Relaxed structures: Cmc21 Bi2GeO5(100) on F-43m AlP(100)

1 cell of Bi2GeO5(100) on 2 of AlP(100), with [010] along [001]; the film is strained by +2.0% and −0.4% in the plane and −0.4% along its normal. The learned potential PET-MAD placed the film on the substrate, for up to three pairs of terminations. DFT then relaxed up to 6 Å on each side of the interface, with the rest of the substrate held and the rest of the film rigid, and the same atoms of each slab alone.

The interface (14 Al, 12 Bi, 6 Ge, 30 O and 14 P atoms), relaxed in r2SCAN+rVV10:
76
Lattice="3.8633 3.8633 0 -3.8633 3.8633 0 0 0 56" pbc="T T F"
P -1.929 3.616 6.912
P 1.932 4.116 6.913
Al -1.928 5.798 6.94
Al -3.862 3.863 8.32
Al 0 3.86 8.323
P 0.017 1.929 9.713
P -0.017 5.794 9.711
Al -1.929 5.796 11.088
Al 1.932 5.794 11.063
P -1.932 3.863 12.44
P 1.932 3.863 12.44
Al 0 0 13.806
Al 0 3.863 13.806
P 0 1.932 15.172
P 0 5.795 15.172
Al -1.932 1.932 16.538
Al 1.932 1.932 16.538
P -1.932 3.863 17.904
P 1.932 3.863 17.904
Al 0 0.006 19.271
Al -0.001 3.861 19.267
P -0.017 1.938 20.642
P 0.009 5.793 20.626
Al 1.937 1.946 21.972
Al 1.918 5.803 22.026
P 1.879 3.846 23.35
P -1.891 3.905 23.346
Al -0.016 3.669 24.799
Bi 0 0.06 25.128
O -0.195 2.105 25.483
O 0.118 5 25.903
Bi 1.328 5.215 27.573
O -0.024 6.631 28.414
O 0.555 3.495 28.453
O -0.567 1.318 29.833
Ge -0.229 3.085 29.928
Ge -3.55 3.621 29.896
O -1.798 3.917 29.977
O 0.545 3.42 31.435
O -0.089 6.722 31.399
Bi 1.707 5.33 32.529
Bi -1.929 5.549 32.524
O 0.021 1.528 33.826
O -2.002 3.371 33.823
O 1.952 3.457 33.783
O -0.069 5.303 33.786
Bi -0.225 3.396 35.081
Bi -0.002 7.482 35.083
O -1.407 1.539 36.187
O -2.009 4.776 36.195
O 1.379 3.271 37.708
Ge 1.708 5.046 37.708
Ge -1.659 5.541 37.708
O 0.112 5.87 37.71
O -1.403 1.541 39.225
O -2.007 4.773 39.221
Bi -0.225 3.399 40.337
Bi 0.002 7.48 40.333
O 0.021 1.526 41.591
O -2 3.371 41.594
O 1.953 3.46 41.634
O -0.07 5.303 41.632
Bi 1.706 5.328 42.889
Bi -1.934 5.55 42.891
O 0.359 3.38 43.898
O 0.009 6.89 43.901
Ge -0.154 3.076 45.531
Ge 0.314 7.407 45.531
O -0.379 1.305 45.791
O -1.778 3.769 45.795
O 1.026 3.591 46.689
O -0.2 6.229 46.69
Bi 1.558 5.178 48.15
Bi -1.785 5.697 48.152
O 2.55 3.6 49.074
O -0.208 4.702 49.071

The strained slab of Cmc21 Bi2GeO5(100) alone (12 Bi, 6 Ge and 30 O atoms), relaxed in r2SCAN+rVV10:
48
Lattice="3.8633 3.8633 0 -3.8633 3.8633 0 0 0 35.84" pbc="T T F"
O 2.555 3.614 6.594
O -0.231 4.69 6.594
Bi 1.54 5.201 7.479
Bi -1.818 5.706 7.479
O 1.025 3.62 8.97
O -0.238 6.221 8.97
O -0.378 1.329 9.83
O -1.809 3.76 9.828
Ge -0.173 3.102 10.107
Ge 0.281 7.42 10.106
O 0.307 3.403 11.749
O -0.018 6.936 11.748
Bi 1.688 5.344 12.739
Bi -1.948 5.562 12.735
O 0.003 1.542 14.036
O -2.02 3.385 14.034
O 1.934 3.471 13.994
O -0.087 5.317 13.996
Bi -0.244 3.41 15.291
Bi -0.02 7.496 15.293
O -1.426 1.552 16.397
O -2.028 4.789 16.405
O 1.36 3.285 17.919
Ge 1.689 5.059 17.918
Ge -1.677 5.554 17.919
O 0.093 5.884 17.92
O -1.422 1.555 19.435
O -2.025 4.787 19.432
Bi -0.243 3.412 20.547
Bi -0.016 7.494 20.543
O 0.002 1.539 21.802
O -2.019 3.385 21.805
O 1.935 3.473 21.845
O -0.089 5.317 21.842
Bi 1.688 5.341 23.099
Bi -1.952 5.564 23.102
O 0.341 3.393 24.109
O -0.01 6.903 24.111
Ge -0.173 3.09 25.741
Ge 0.296 7.421 25.741
O -0.397 1.319 26.002
O -1.797 3.783 26.005
O 1.007 3.604 26.9
O -0.218 6.243 26.901
Bi 1.539 5.192 28.361
Bi -1.804 5.71 28.362
O 2.531 3.613 29.284
O -0.227 4.716 29.282

The interface (14 Al, 12 Bi, 6 Ge, 30 O and 14 P atoms), relaxed in r2SCAN+rVV10:
76
Lattice="3.8633 3.8633 0 -3.8633 3.8633 0 0 0 56" pbc="T T F"
P -1.93 3.85 6.63
Al -3.37 3.862 8.322
Al -0.495 3.865 8.326
P 0.002 1.931 9.595
P -0.004 5.797 9.597
Al 1.932 1.963 10.978
Al 1.933 5.763 10.973
P -1.931 3.861 12.314
P 1.931 3.864 12.353
Al 0 0 13.694
Al 0 3.863 13.694
P 0 1.932 15.06
P 0 5.795 15.06
Al -1.932 1.932 16.426
Al 1.932 1.932 16.426
P -1.932 3.863 17.792
P 1.932 3.863 17.792
Al 0 0 19.158
Al 0 3.863 19.158
P -0.01 1.923 20.497
P 0.009 5.803 20.547
Al -1.893 1.969 21.911
Al -1.968 5.749 21.872
P 1.862 3.839 23.168
P -1.849 3.887 23.339
Al -0.066 7.401 24.415
Al 0.158 4.083 24.805
O 0.022 5.869 25.301
P -0.207 1.711 25.639
O 1.085 3.941 26.422
Bi 1.56 5.846 27.131
Bi 1.255 2.322 27.759
O 2.759 4.183 28.496
O -0.389 3.501 28.665
O -2.674 4.36 30.141
Ge 3.25 4.212 30.161
Ge -1.088 3.556 30.267
O -1.287 1.866 30.791
O 2.828 3.065 31.362
O -0.213 4.152 31.621
Bi 0.952 2.344 32.818
Bi 0.724 5.99 32.823
O -0.961 2.187 34.12
O -2.985 4.031 34.117
O 0.97 4.117 34.077
O -1.052 5.962 34.08
Bi -1.208 4.055 35.375
Bi 2.879 4.278 35.377
O 0.872 1.571 36.489
O 1.473 6.061 36.481
Ge 1.222 2.336 38.002
O 0.396 3.93 38.002
Ge 0.725 5.705 38.002
O -0.871 6.529 38.004
O 0.874 1.569 39.515
O 1.477 6.064 39.519
Bi -1.208 4.058 40.631
Bi 2.883 4.276 40.627
O -0.962 2.185 41.886
O -2.983 4.03 41.888
O 0.971 4.119 41.928
O -1.053 5.962 41.926
Bi 0.947 2.346 43.185
Bi 0.724 5.987 43.183
O 2.889 3.685 44.195
O -0.624 4.039 44.192
Ge -1.137 3.735 45.825
Ge 3.195 4.203 45.825
O -1.361 1.964 46.086
O -2.761 4.428 46.089
O 2.681 3.025 46.984
O 0.043 4.25 46.983
Bi 1.095 2.493 48.446
Bi 0.575 5.838 48.444
O 1.567 4.259 49.368
O -1.191 5.362 49.365
